Relaxed structures from a DFT study of NO on S's site in free-standing monolayer 2H-MoS2

They can include metastable forms and reference structures, such as a clean host or a free molecule. Learned potentials proposed many of the starting structures, and made any amorphous part.

A slab (Mo81NOS161, net moment 1 μB), relaxed in r2SCAN+rVV10:
244
Lattice="28.5506 0 0 -14.2753 24.7256 0 0 0 19" pbc="T T F"
S -0.009 1.836 7.49
S 3.184 1.83 7.559
S 6.347 1.832 7.603
S 9.517 1.832 7.62
S 12.689 1.832 7.626
S 15.862 1.832 7.627
S 19.035 1.833 7.622
S 22.206 1.834 7.608
S 25.374 1.84 7.569
S -1.596 4.578 7.57
S 1.59 4.595 7.552
S 4.761 4.581 7.595
S 7.932 4.579 7.615
S 11.103 4.579 7.625
S 14.276 4.579 7.628
S 17.448 4.579 7.626
S 20.621 4.579 7.62
S 23.792 4.579 7.605
S -3.174 7.325 7.608
S -0.002 7.333 7.593
S 3.175 7.328 7.602
S 6.346 7.327 7.614
S 9.517 7.326 7.624
S 12.689 7.326 7.628
S 15.862 7.326 7.628
S 19.034 7.326 7.626
S 22.206 7.325 7.62
S -4.759 10.072 7.622
S -1.588 10.075 7.615
S 1.587 10.076 7.612
S 4.76 10.073 7.618
S 7.931 10.073 7.623
S 11.103 10.073 7.627
S 14.276 10.073 7.629
S 17.448 10.073 7.628
S 20.62 10.073 7.626
S -6.345 12.82 7.627
S -3.173 12.821 7.624
S 0 12.822 7.621
S 3.173 12.821 7.622
S 6.345 12.82 7.624
S 9.517 12.821 7.626
S 12.689 12.82 7.627
S 15.862 12.821 7.628
S 19.034 12.82 7.628
S -7.931 15.568 7.626
S -4.759 15.568 7.627
S -1.587 15.568 7.626
S 1.586 15.568 7.625
S 4.759 15.568 7.625
S 7.931 15.568 7.624
S 11.103 15.568 7.623
S 14.275 15.568 7.623
S 17.448 15.568 7.625
S -9.517 18.315 7.62
S -6.345 18.315 7.624
S -3.173 18.315 7.626
S 0 18.315 7.626
S 3.172 18.315 7.625
S 6.344 18.314 7.622
S 9.517 18.315 7.618
S 12.689 18.314 7.614
S 15.862 18.314 7.615
S -11.103 21.06 7.603
S -7.93 21.061 7.615
S -4.758 21.062 7.623
S -1.586 21.063 7.626
S 1.586 21.063 7.626
S 4.757 21.062 7.621
S 7.929 21.06 7.612
S 11.103 21.06 7.602
S 14.275 21.059 7.595
S -12.683 23.801 7.56
S -9.512 23.807 7.594
S -6.343 23.809 7.615
S -3.172 23.81 7.624
S 0 23.81 7.627
S 3.172 23.811 7.624
S 6.342 23.81 7.614
S 9.51 23.807 7.593
S 12.678 23.799 7.552
Mo -0.014 0.027 9.072
Mo 3.161 0.007 9.127
Mo 25.393 0.003 9.125
Mo -1.557 2.729 9.099
Mo 1.556 2.745 9.071
Mo 4.744 2.746 9.143
Mo 0.005 5.48 9.125
Mo 3.162 5.482 9.143
Mo -12.696 21.992 9.143
Mo 12.695 21.994 9.143
Mo 6.336 0.003 9.16
Mo 9.513 0.001 9.176
Mo 12.688 0 9.181
Mo 15.863 0 9.181
Mo 19.038 0.001 9.176
Mo 22.213 0.002 9.161
Mo 7.923 2.747 9.169
Mo 11.1 2.747 9.18
Mo 14.275 2.747 9.183
Mo 17.451 2.747 9.181
Mo 20.627 2.747 9.173
Mo 23.807 2.744 9.153
Mo -3.162 5.484 9.153
Mo 6.338 5.492 9.164
Mo 9.513 5.493 9.177
Mo 12.688 5.494 9.183
Mo 15.863 5.494 9.183
Mo 19.037 5.493 9.18
Mo 22.213 5.491 9.172
Mo -4.754 8.236 9.173
Mo -1.584 8.234 9.161
Mo 1.585 8.235 9.157
Mo 4.755 8.236 9.168
Mo 7.928 8.24 9.177
Mo 11.102 8.241 9.182
Mo 14.275 8.242 9.184
Mo 17.449 8.241 9.184
Mo 20.623 8.239 9.18
Mo -6.343 10.986 9.181
Mo -3.171 10.985 9.176
Mo 0 10.985 9.171
Mo 3.171 10.985 9.173
Mo 6.343 10.987 9.178
Mo 9.516 10.988 9.181
Mo 12.689 10.989 9.183
Mo 15.862 10.989 9.184
Mo 19.035 10.988 9.183
Mo -7.931 13.736 9.183
Mo -4.758 13.735 9.181
Mo -1.586 13.734 9.179
Mo 1.586 13.735 9.178
Mo 4.758 13.735 9.179
Mo 7.931 13.736 9.181
Mo 11.103 13.738 9.181
Mo 14.275 13.738 9.182
Mo 17.447 13.738 9.183
Mo -9.518 16.487 9.18
Mo -6.346 16.485 9.181
Mo -3.173 16.483 9.182
Mo 0 16.483 9.181
Mo 3.173 16.483 9.181
Mo 6.346 16.484 9.179
Mo 9.518 16.486 9.178
Mo 12.69 16.487 9.176
Mo 15.861 16.487 9.177
Mo -11.107 19.238 9.17
Mo -7.934 19.234 9.176
Mo -4.76 19.232 9.18
Mo -1.587 19.231 9.182
Mo 1.587 19.231 9.181
Mo 4.76 19.232 9.178
Mo 7.933 19.234 9.174
Mo 11.106 19.237 9.168
Mo 14.275 19.238 9.164
Mo -9.523 21.984 9.16
Mo -6.349 21.981 9.174
Mo -3.174 21.979 9.18
Mo 0 21.979 9.182
Mo 3.174 21.979 9.179
Mo 6.348 21.98 9.171
Mo 9.522 21.982 9.157
N 0.072 1.793 10.268
S 3.115 1.841 10.672
S 6.32 1.834 10.713
S 9.506 1.832 10.731
S 12.686 1.832 10.737
S 15.864 1.832 10.737
S 19.043 1.831 10.732
S 22.226 1.83 10.718
S 25.429 1.826 10.68
S -1.557 4.537 10.68
S 1.561 4.527 10.678
S 4.74 4.569 10.706
S 7.919 4.576 10.726
S 11.098 4.578 10.735
S 14.275 4.578 10.738
S 17.452 4.578 10.737
S 20.63 4.575 10.731
S 23.811 4.568 10.716
S -3.161 7.309 10.718
S 0.003 7.299 10.702
S 3.162 7.305 10.711
S 6.336 7.318 10.726
S 9.512 7.324 10.735
S 12.687 7.325 10.738
S 15.862 7.325 10.739
S 19.038 7.324 10.737
S 22.214 7.319 10.731
S -4.754 10.066 10.732
S -1.582 10.061 10.725
S 1.585 10.06 10.723
S 4.754 10.064 10.728
S 7.927 10.07 10.734
S 11.101 10.073 10.738
S 14.275 10.074 10.739
S 17.449 10.073 10.739
S 20.623 10.07 10.737
S -6.343 12.819 10.737
S -3.171 12.816 10.734
S 0.001 12.814 10.732
S 3.171 12.815 10.733
S 6.343 12.818 10.735
S 9.516 12.821 10.737
S 12.689 12.823 10.738
S 15.861 12.823 10.738
S 19.034 12.821 10.738
S -7.933 15.571 10.737
S -4.759 15.568 10.737
S -1.586 15.566 10.736
S 1.587 15.566 10.736
S 4.759 15.567 10.735
S 7.932 15.57 10.735
S 11.104 15.573 10.734
S 14.275 15.574 10.734
S 17.446 15.573 10.735
S -9.523 18.324 10.731
S -6.349 18.319 10.735
S -3.174 18.316 10.737
S 0 18.315 10.737
S 3.175 18.316 10.736
S 6.349 18.319 10.733
S 9.522 18.324 10.729
S 12.692 18.326 10.726
S 15.858 18.327 10.726
S -11.117 21.082 10.714
S -7.942 21.072 10.725
S -4.764 21.066 10.733
S -1.588 21.064 10.737
S 1.588 21.064 10.736
S 4.765 21.065 10.732
S 7.941 21.07 10.723
S 11.116 21.082 10.711
S 14.275 21.084 10.707
S -9.542 23.824 10.705
S -6.358 23.815 10.725
S -3.178 23.812 10.735
S 0 23.811 10.737
S 3.177 23.811 10.734
S 6.357 23.813 10.725
S 9.542 23.821 10.702
S -12.726 23.855 10.672
S 12.721 23.857 10.678
O -0.026 1.848 11.51

A slab (Mo36NOS71, charge -1), relaxed in rev-vdW-DF2:
109
Lattice="19.0201 0 0 -9.5101 16.4719 0 0 0 19" pbc="T T F"
S -0.019 1.813 7.139
S 3.183 1.821 7.332
S 15.844 1.83 7.349
S -1.607 4.561 7.332
S -7.93 15.55 7.347
S 7.922 15.547 7.346
S 6.342 1.825 7.391
S 9.51 1.828 7.406
S 12.677 1.828 7.393
S 1.589 4.573 7.352
S 4.777 4.568 7.366
S 7.931 4.571 7.404
S 11.093 4.572 7.407
S 14.255 4.575 7.384
S -3.171 7.318 7.388
S -0.004 7.347 7.356
S 3.172 7.343 7.368
S 6.341 7.321 7.4
S 9.511 7.318 7.408
S 12.679 7.319 7.404
S -4.756 10.064 7.403
S -1.588 10.072 7.397
S 1.583 10.075 7.395
S 4.756 10.073 7.398
S 7.923 10.064 7.402
S 11.096 10.062 7.403
S -6.34 12.808 7.389
S -3.169 12.81 7.401
S -0.002 12.814 7.403
S 3.166 12.813 7.399
S 6.337 12.811 7.389
S 9.509 12.802 7.382
S -4.749 15.549 7.377
S -1.584 15.554 7.402
S 1.581 15.556 7.403
S 4.746 15.552 7.379
Mo 1.498 2.661 8.84
Mo 3.16 0.005 8.917
Mo 15.859 0.003 8.922
Mo -0.007 0.095 8.858
Mo -1.497 2.69 8.858
Mo 4.738 2.745 8.936
Mo 14.277 2.745 8.944
Mo -0.029 5.494 8.894
Mo 3.193 5.496 8.916
Mo 15.855 5.471 8.937
Mo 1.581 8.23 8.945
Mo 7.932 13.734 8.941
Mo 11.086 13.733 8.94
Mo 12.686 -0.001 8.961
Mo 7.919 2.741 8.97
Mo 11.1 2.74 8.972
Mo 6.335 5.482 8.96
Mo 9.51 5.487 8.975
Mo 12.684 5.486 8.967
Mo -4.75 8.23 8.967
Mo -1.58 8.232 8.951
Mo 4.747 8.238 8.958
Mo 7.923 8.235 8.971
Mo 11.097 8.235 8.974
Mo -6.341 10.985 8.967
Mo -3.171 10.98 8.969
Mo -0.002 10.981 8.967
Mo 3.169 10.983 8.966
Mo 6.34 10.987 8.966
Mo 9.509 10.984 8.964
Mo -4.761 13.73 8.958
Mo -1.587 13.726 8.971
Mo 1.584 13.727 8.97
Mo 4.758 13.732 8.959
Mo -3.179 16.469 8.959
Mo -0.002 16.47 8.972
N -0.001 1.819 9.896
S 1.559 4.502 10.37
S 3.088 1.835 10.477
S 6.309 1.831 10.523
S 9.508 1.828 10.539
S 12.706 1.829 10.528
S 15.928 1.837 10.479
S -1.549 4.504 10.475
S 4.73 4.562 10.511
S 7.916 4.571 10.537
S 11.101 4.57 10.539
S 14.286 4.563 10.519
S -3.155 7.295 10.519
S 0 7.288 10.503
S 3.159 7.3 10.511
S 6.329 7.316 10.529
S 9.508 7.32 10.541
S 12.688 7.316 10.537
S -4.755 10.063 10.535
S -1.585 10.055 10.53
S 1.583 10.053 10.526
S 4.754 10.066 10.531
S 7.924 10.072 10.534
S 11.094 10.072 10.536
S -6.355 12.831 10.524
S -3.179 12.815 10.533
S -0.001 12.81 10.537
S 3.176 12.815 10.533
S 6.352 12.832 10.524
S 9.509 12.831 10.517
S -7.971 15.615 10.475
S -4.785 15.57 10.513
S -1.596 15.559 10.535
S 1.592 15.559 10.535
S 4.781 15.57 10.515
S 7.968 15.614 10.479
O 1.566 4.528 11.861

A slab (Mo81NOS161, charge -1), relaxed in r2SCAN+rVV10:
244
Lattice="28.5506 0 0 -14.2753 24.7256 0 0 0 19" pbc="T T F"
S -0.021 1.812 7.157
S 3.189 1.82 7.36
S 6.353 1.825 7.438
S 22.199 1.828 7.446
S 25.369 1.83 7.382
S -1.611 4.566 7.361
S 1.591 4.579 7.375
S 4.787 4.573 7.403
S 23.777 4.581 7.429
S -3.176 7.328 7.436
S -0.005 7.36 7.395
S 3.177 7.355 7.41
S 14.274 21.048 7.43
S -11.1 21.055 7.443
S 11.097 21.056 7.444
S -12.693 23.8 7.38
S -9.505 23.798 7.423
S 9.503 23.801 7.427
S 12.684 23.796 7.38
S 9.522 1.827 7.479
S 12.691 1.829 7.499
S 15.86 1.829 7.501
S 19.029 1.829 7.484
S 7.943 4.576 7.463
S 11.108 4.576 7.493
S 14.276 4.577 7.503
S 17.445 4.577 7.497
S 20.612 4.577 7.474
S 6.35 7.331 7.457
S 9.522 7.326 7.486
S 12.692 7.324 7.503
S 15.861 7.325 7.506
S 19.031 7.325 7.495
S 22.201 7.329 7.47
S -4.761 10.077 7.476
S -1.591 10.088 7.458
S 1.585 10.092 7.453
S 4.762 10.087 7.465
S 7.934 10.077 7.484
S 11.106 10.073 7.5
S 14.276 10.072 7.507
S 17.447 10.072 7.505
S 20.618 10.075 7.494
S -6.345 12.822 7.496
S -3.175 12.828 7.488
S -0.002 12.832 7.481
S 3.172 12.832 7.482
S 6.345 12.827 7.489
S 9.518 12.822 7.497
S 12.69 12.819 7.503
S 15.862 12.818 7.505
S 19.034 12.82 7.502
S -7.929 15.566 7.498
S -4.758 15.57 7.499
S -1.587 15.573 7.498
S 1.584 15.574 7.497
S 4.756 15.572 7.495
S 7.929 15.569 7.494
S 11.101 15.566 7.493
S 14.276 15.564 7.493
S 17.45 15.564 7.495
S -9.514 18.311 7.481
S -6.341 18.312 7.493
S -3.17 18.315 7.501
S -0.001 18.317 7.504
S 3.168 18.316 7.5
S 6.339 18.314 7.491
S 9.513 18.312 7.48
S 12.685 18.308 7.471
S 15.864 18.308 7.471
S -7.923 21.055 7.469
S -4.753 21.058 7.49
S -1.585 21.061 7.503
S 1.583 21.061 7.503
S 4.751 21.06 7.491
S 7.922 21.057 7.469
S -6.336 23.803 7.468
S -3.168 23.806 7.494
S 0 23.807 7.503
S 3.167 23.807 7.495
S 6.335 23.805 7.471
Mo 1.496 2.662 8.847
Mo 3.16 0.008 8.94
Mo 25.39 0.004 8.946
Mo -0.007 0.1 8.872
Mo -1.495 2.69 8.87
Mo -0.028 5.496 8.909
Mo 3.194 5.498 8.933
Mo 6.333 -0.001 8.999
Mo 9.511 -0.002 9.036
Mo 19.038 -0.002 9.039
Mo 22.216 0 9.004
Mo 4.738 2.747 8.96
Mo 7.919 2.743 9.016
Mo 11.098 2.744 9.047
Mo 20.631 2.742 9.024
Mo 23.808 2.748 8.973
Mo 6.336 5.485 8.998
Mo 9.512 5.49 9.037
Mo 19.039 5.49 9.045
Mo 22.214 5.489 9.013
Mo 25.387 5.472 8.965
Mo -4.749 8.232 9.016
Mo -1.579 8.235 8.987
Mo 1.582 8.234 8.978
Mo 4.748 8.241 9
Mo 7.925 8.238 9.031
Mo 20.626 8.238 9.042
Mo -6.34 10.985 9.045
Mo -3.17 10.986 9.03
Mo -0.002 10.988 9.019
Mo 3.17 10.988 9.022
Mo 6.341 10.988 9.036
Mo 9.514 10.988 9.05
Mo -1.586 13.736 9.046
Mo 1.585 13.736 9.043
Mo 4.756 13.737 9.045
Mo 7.929 13.738 9.05
Mo -9.518 16.488 9.048
Mo 6.344 16.486 9.05
Mo 9.517 16.488 9.045
Mo 12.688 16.489 9.042
Mo 15.862 16.489 9.042
Mo -11.106 19.241 9.021
Mo -7.933 19.234 9.037
Mo 7.932 19.235 9.036
Mo 11.104 19.241 9.021
Mo 14.275 19.238 9.013
Mo -9.525 21.985 9.001
Mo -6.349 21.979 9.031
Mo 6.347 21.979 9.033
Mo 9.522 21.985 9.003
Mo 12.698 21.988 8.973
Mo 15.85 21.989 8.971
Mo 12.687 -0.002 9.055
Mo 15.862 -0.002 9.056
Mo 14.275 2.745 9.058
Mo 17.452 2.744 9.05
Mo 12.687 5.491 9.056
Mo 15.863 5.491 9.059
Mo 11.1 8.239 9.052
Mo 14.275 8.24 9.062
Mo 17.451 8.239 9.058
Mo 12.688 10.989 9.06
Mo 15.863 10.988 9.062
Mo 19.037 10.987 9.057
Mo -7.929 13.736 9.055
Mo -4.757 13.736 9.051
Mo 11.102 13.738 9.054
Mo 14.275 13.739 9.056
Mo 17.449 13.738 9.057
Mo -6.345 16.485 9.053
Mo -3.173 16.484 9.056
Mo -0.001 16.484 9.056
Mo 3.171 16.485 9.054
Mo -4.76 19.232 9.051
Mo -1.587 19.231 9.059
Mo 1.585 19.231 9.059
Mo 4.758 19.232 9.05
Mo -3.175 21.978 9.052
Mo -0.001 21.978 9.059
Mo 3.173 21.978 9.053
N 0 1.823 9.899
S 1.558 4.5 10.368
S 3.078 1.842 10.482
S 6.298 1.834 10.547
S 25.468 1.839 10.488
S -1.54 4.5 10.481
S 4.72 4.562 10.525
S 23.826 4.561 10.54
S -3.146 7.289 10.545
S 0.003 7.28 10.518
S 3.153 7.291 10.53
S 14.275 21.096 10.541
S -9.557 23.832 10.535
S 9.555 23.83 10.54
S -12.74 23.88 10.485
S 12.738 23.877 10.49
S 9.493 1.831 10.589
S 12.681 1.831 10.609
S 15.867 1.83 10.61
S 19.054 1.83 10.593
S 22.249 1.831 10.557
S 7.905 4.572 10.573
S 11.089 4.575 10.602
S 14.274 4.576 10.613
S 17.458 4.574 10.607
S 20.643 4.57 10.583
S 6.321 7.311 10.563
S 9.501 7.32 10.595
S 12.683 7.323 10.612
S 15.865 7.322 10.615
S 19.047 7.318 10.604
S 22.228 7.311 10.58
S -1.579 10.048 10.567
S 1.582 10.046 10.56
S -4.745 10.054 10.585
S 4.747 10.057 10.575
S 7.919 10.064 10.594
S 11.096 10.07 10.609
S 14.274 10.073 10.617
S 17.453 10.07 10.615
S 20.631 10.065 10.604
S -6.34 12.814 10.606
S -3.168 12.809 10.598
S 0.001 12.806 10.592
S 3.169 12.808 10.593
S 6.34 12.815 10.599
S 9.513 12.82 10.607
S 12.687 12.825 10.612
S 15.862 12.825 10.614
S 19.037 12.821 10.612
S -7.933 15.572 10.608
S -4.76 15.566 10.609
S -1.586 15.562 10.609
S 1.586 15.562 10.607
S 4.759 15.566 10.606
S 7.932 15.572 10.604
S 11.104 15.578 10.602
S 14.275 15.581 10.602
S 17.445 15.578 10.605
S -9.527 18.332 10.591
S -6.353 18.322 10.603
S -3.177 18.316 10.612
S -0.001 18.314 10.614
S 3.176 18.316 10.61
S 6.352 18.322 10.601
S 9.525 18.332 10.59
S 12.692 18.337 10.581
S 15.857 18.337 10.581
S -11.125 21.097 10.554
S -7.951 21.078 10.578
S -4.771 21.069 10.601
S -1.591 21.064 10.613
S 1.589 21.064 10.613
S 4.769 21.068 10.601
S 7.948 21.077 10.579
S 11.123 21.096 10.556
S -6.371 23.818 10.577
S -3.185 23.812 10.603
S -0.001 23.811 10.613
S 3.183 23.812 10.605
S 6.368 23.816 10.58
O 1.562 4.522 11.843
